Relaxed surfaces of MgNi3Li2O8 (R-3m)

Miller indices refer to the conventional cell with roughly a = 5.6 Å, c = 14.2 Å. A slab's termination, or an adsorbate's site, needn't be the most stable one. Unless it was free, the lattice is the bulk crystal's, which may come from another functional.

A (01-12) slab (6 Li, 3 Mg, 9 Ni and 24 O atoms), relaxed in r2SCAN with the first 14 atoms held:
42
Lattice="5.6258 0 0 0 5.7943 0 0 0 25.4375" pbc="T T F"
O 2.813 0.053 11.195
O 0 0.023 11.343
O 2.813 3.372 11.312
Ni 1.406 4.595 11.327
Ni 4.219 4.595 11.327
O 0 3.342 11.46
Li 2.813 1.902 12.447
O 1.286 4.569 13.187
O 4.34 4.569 13.187
Mg 0 0.332 13.345
Ni 0 3.229 13.345
O 1.286 1.889 13.503
O 4.34 1.889 13.503
Li 2.813 4.556 14.243
O 0 0.362 7.23
O 0 2.692 7.349
O 2.813 2.668 7.268
Ni 1.38 1.512 7.419
Ni 4.246 1.512 7.419
O 2.813 0.265 7.469
Li 0 4.521 8.217
O 1.545 1.514 9.203
O 4.081 1.514 9.203
Ni 2.813 0.159 9.326
Mg 2.813 3.126 9.257
O 1.512 4.639 9.465
O 4.114 4.639 9.465
Li 0 1.536 10.252
O 0 3.112 15.219
O 0 0.634 15.406
O 2.813 0.652 15.45
Ni 1.406 1.882 15.367
Ni 4.219 1.882 15.367
O 2.813 3.105 15.376
Li 0 4.645 16.419
Ni 2.813 0.466 17.246
O 1.524 1.857 17.235
O 4.102 1.857 17.235
Mg 2.813 3.486 17.358
O 1.537 5.03 17.494
O 4.088 5.03 17.494
Li 0 0.707 17.615

A (0001) slab (12 Li, 6 Mg, 18 Ni and 48 O atoms), relaxed in r2SCAN:
84
Lattice="5.6258 0 0 0 9.7442 0 0 0 28.7149" pbc="T T F"
Mg 0 0.01 7.371
O 1.321 0.758 8.5
O 4.305 0.758 8.5
O 0 8.228 8.514
O 0 3.244 8.607
O 2.813 3.396 8.552
O 1.531 5.618 8.562
O 4.095 5.618 8.562
O 2.813 8.126 8.606
Li 2.813 1.665 9.135
Li 0 6.46 9.151
Ni 1.428 4.08 9.525
Ni 4.198 4.08 9.525
Ni 2.813 6.463 9.527
Ni 0 1.642 9.556
Ni 1.413 8.925 9.559
Ni 4.213 8.925 9.559
O 2.813 4.878 10.505
O 0 9.74 10.513
O 1.315 2.461 10.57
O 4.311 2.461 10.57
O 0 4.792 10.578
O 1.48 7.38 10.574
O 4.146 7.38 10.574
O 2.813 9.634 10.565
Li 2.813 1.622 11.447
Li 0 6.498 11.437
Mg 0 3.267 11.91
Mg 2.813 8.103 11.934
Li 0 0 12.72
Li 2.813 4.872 12.709
O 0 1.771 13.324
O 1.285 3.99 13.328
O 4.34 3.99 13.328
O 2.813 6.631 13.332
O 1.529 8.862 13.329
O 4.097 8.862 13.329
O 2.813 1.624 13.408
O 0 6.497 13.413
Ni 2.813 0 14.357
Ni 1.405 2.438 14.355
Ni 4.22 2.438 14.355
Ni 0 4.872 14.357
Ni 1.405 7.306 14.36
Ni 4.22 7.306 14.36
O 0 3.247 15.302
O 2.813 8.12 15.307
O 1.529 0.883 15.386
O 4.097 0.883 15.386
O 2.813 3.113 15.383
O 1.285 5.754 15.387
O 4.34 5.754 15.387
O 0 7.973 15.391
Li 0 0 15.995
Li 2.813 4.872 16.005
Mg 2.813 1.642 16.781
Mg 0 6.477 16.805
Li 0 3.246 17.278
Li 2.813 8.122 17.268
O 1.48 2.365 18.141
O 4.146 2.365 18.141
O 0 4.953 18.137
O 1.315 7.283 18.145
O 4.311 7.283 18.145
O 0 0.005 18.202
O 2.813 0.11 18.15
O 2.813 4.867 18.21
Ni 1.413 0.82 19.156
Ni 4.213 0.82 19.156
Ni 2.813 3.281 19.188
Ni 1.428 5.664 19.19
Ni 4.198 5.664 19.19
Ni 0 8.102 19.159
Li 0 3.284 19.564
Li 2.813 8.08 19.58
O 2.813 1.618 20.109
O 0 6.5 20.108
O 0 1.517 20.201
O 1.531 4.126 20.153
O 4.095 4.126 20.153
O 2.813 6.348 20.162
O 1.321 8.987 20.215
O 4.305 8.987 20.215
Mg 0 9.735 21.344

A (01-12) slab (12 Li, 6 Mg, 18 Ni and 48 O atoms), relaxed in r2SCAN with the first 30 atoms held:
84
Lattice="5.6258 0 0 0 11.5886 0 0 0 26.4239" pbc="T T F"
Li 2.813 1.902 11.195
Li 2.813 7.697 11.195
O 1.286 4.569 11.935
O 4.34 4.569 11.935
O 1.286 10.363 11.935
O 4.34 10.363 11.935
Mg 0 0.332 12.093
Ni 0 3.229 12.093
Mg 0 6.126 12.093
Ni 0 9.023 12.093
O 1.286 1.889 12.25
O 4.34 1.889 12.25
O 1.286 7.684 12.25
O 4.34 7.684 12.25
Li 2.813 4.556 12.991
Li 2.813 10.35 12.991
O 0 3.116 13.977
O 0 8.91 13.977
O 0 0.641 14.095
Ni 1.406 1.864 14.11
Ni 4.219 1.864 14.11
O 2.813 3.086 14.126
O 0 6.435 14.095
Ni 1.406 7.658 14.11
Ni 4.219 7.658 14.11
O 2.813 8.88 14.126
O 2.813 0.611 14.243
O 2.813 6.406 14.243
Li 0 4.966 15.229
Li 0 10.76 15.229
O 1.603 1.427 7.804
O 4.023 1.427 7.804
Li 0 5.751 7.811
O 1.54 7.242 7.943
O 4.086 7.242 7.943
Li 0 0.303 8.057
Mg 2.813 3.013 8.072
Mg 2.813 8.793 8.07
Ni 2.813 0.22 8.19
O 1.528 4.628 8.205
O 4.098 4.628 8.205
Ni 2.813 6.014 8.201
O 1.514 10.427 8.216
O 4.112 10.427 8.216
Li 0 7.615 9.013
O 2.813 0.015 9.989
O 0 5.828 10.037
O 2.813 5.815 9.994
O 0 0.009 10.051
O 2.813 3.353 10.057
Ni 1.401 4.575 10.072
Ni 4.225 4.575 10.072
O 2.813 9.142 10.055
Ni 1.405 10.369 10.072
Ni 4.221 10.369 10.072
O 0 3.352 10.229
O 0 9.137 10.222
O 1.522 1.828 15.991
O 4.103 1.828 15.991
O 1.515 7.61 15.984
O 4.111 7.61 15.984
Ni 2.813 0.509 16.113
Mg 2.813 3.367 16.125
Ni 2.813 6.293 16.116
O 1.542 4.937 16.235
O 4.084 4.937 16.235
Mg 2.813 9.131 16.17
O 1.546 10.747 16.239
O 4.079 10.747 16.239
Li 0 1.893 17.137
Li 0 7.704 17.203
O 2.813 0.414 18.011
Ni 1.37 4.913 18.042
Ni 4.256 4.913 18.042
O 2.813 6.151 17.986
Ni 1.372 10.731 18.046
Ni 4.254 10.731 18.046
O 0 9.56 18.134
O 0 3.714 18.18
O 2.813 3.713 18.195
O 0 6.058 18.23
O 2.813 9.579 18.182
O 0 0.316 18.284
Li 2.813 2.048 18.869

A (01-15) slab (10 Li, 5 Mg, 15 Ni and 40 O atoms), relaxed in r2SCAN with the first 28 atoms held:
70
Lattice="5.6258 0 0 2.8129 9.4319 0 0 0 27.3899" pbc="T T F"
Ni 5.626 7.856 11.415
O 4.34 9.135 11.845
O 6.911 9.135 11.845
O 5.626 4.66 12.117
O 2.813 4.57 12.239
Li 5.626 2.847 12.514
Mg 2.813 1.043 12.654
Ni 4.219 5.759 12.654
Ni 7.032 5.759 12.654
Li 2.813 8.671 12.794
O 5.626 6.948 13.07
O 2.813 6.857 13.191
O 1.527 2.383 13.463
O 4.099 2.383 13.463
Ni 2.813 3.662 13.893
O 1.527 4.94 14.324
O 4.099 4.94 14.324
O 2.813 0.466 14.596
O 5.626 0.376 14.717
Li 5.626 8.084 14.993
Ni 1.406 1.564 15.133
Ni 4.219 1.564 15.133
Mg 2.813 6.28 15.133
Li 5.626 4.477 15.273
O 2.813 2.753 15.548
O 5.626 2.663 15.67
O 4.099 7.62 15.942
O 7.153 7.62 15.942
O 2.813 3.769 7.088
O 5.626 3.528 7.311
Ni 1.432 4.713 7.784
Ni 4.194 4.713 7.784
Mg 5.626 0.018 7.868
O 5.626 5.813 8.186
O 2.813 5.865 8.155
Li 2.813 2.384 8.373
O 1.304 1.297 8.452
O 4.322 1.297 8.452
Ni 5.626 2.592 8.925
O 1.302 3.822 9.411
O 4.323 3.822 9.411
O 2.813 8.784 9.652
O 5.626 8.747 9.771
Li 2.813 6.914 9.933
Ni 1.415 0.489 10.179
Ni 4.211 0.489 10.179
Mg 5.626 5.271 10.159
O 5.626 1.674 10.586
Li 2.813 3.545 10.578
O 2.813 1.623 10.665
O 4.337 6.579 10.984
O 6.915 6.579 10.984
Ni 2.813 8.884 16.388
O 1.271 0.764 16.821
O 4.355 0.764 16.821
O 2.813 5.645 17.069
O 5.626 5.612 17.126
Li 2.813 3.696 17.257
Li 2.813 0.077 17.511
Mg 5.626 2.161 17.641
Ni 4.222 6.77 17.616
Ni 7.03 6.77 17.616
O 2.813 7.954 18.014
O 5.626 7.821 18.14
O 1.295 3.452 18.413
O 4.331 3.452 18.413
Ni 5.626 4.682 18.67
O 4.327 5.873 19.194
O 6.925 5.873 19.194
Li 2.813 4.588 19.276

A (10-14) slab (8 Li, 4 Mg, 12 Ni and 32 O atoms), relaxed in r2SCAN with the first 26 atoms held:
56
Lattice="5.6258 0 0 0 8.0761 0 0 0 24.8365" pbc="T T F"
O 2.813 2.16 10.09
Mg 0 0 10.281
Ni 2.813 4.038 10.281
O 2.813 5.916 10.472
O 0 6.063 10.508
Li 0 3.086 11.57
O 1.527 4.141 11.626
O 4.099 4.141 11.626
Ni 1.406 5.998 11.728
Ni 4.219 5.998 11.728
O 1.286 7.854 11.831
O 4.34 7.854 11.831
Li 2.813 0.833 11.887
O 2.813 5.932 12.949
O 0 6.079 12.985
Mg 2.813 3.919 13.176
Ni 0 7.957 13.176
O 0 1.759 13.366
O 2.813 1.906 13.402
Li 2.813 7.005 14.464
O 1.286 8.06 14.521
O 4.34 8.06 14.521
Ni 1.406 1.84 14.623
Ni 4.219 1.84 14.623
O 1.527 3.697 14.725
O 4.099 3.697 14.725
O 4.594 6.728 6.742
O 3.426 6.12 7.143
Ni 5.384 0.017 7.512
O 2.838 2.167 7.546
Mg 2.972 4.179 7.471
O 5.598 1.959 7.571
O 1.24 0.2 8.643
Li 2.736 7.136 8.732
O 4.198 0.229 8.831
Ni 1.417 2.069 8.765
Ni 4.205 2.074 8.832
O 1.571 3.964 8.856
O 4.147 3.92 8.965
Li 0.062 4.432 9.732
O 0.027 2.033 10.03
Li 0 4.832 14.546
O 0 1.798 15.839
O 2.813 1.914 15.891
Ni 2.813 3.802 16.087
O 2.813 5.651 16.115
O 0 5.816 16.215
Mg 0 7.91 16.167
Li 0 3.443 16.624
Ni 1.438 5.808 17.269
Ni 4.188 5.808 17.269
O 1.56 4.021 17.41
O 4.066 4.021 17.41
Li 2.813 0.643 17.512
O 1.412 7.517 17.525
O 4.214 7.517 17.525
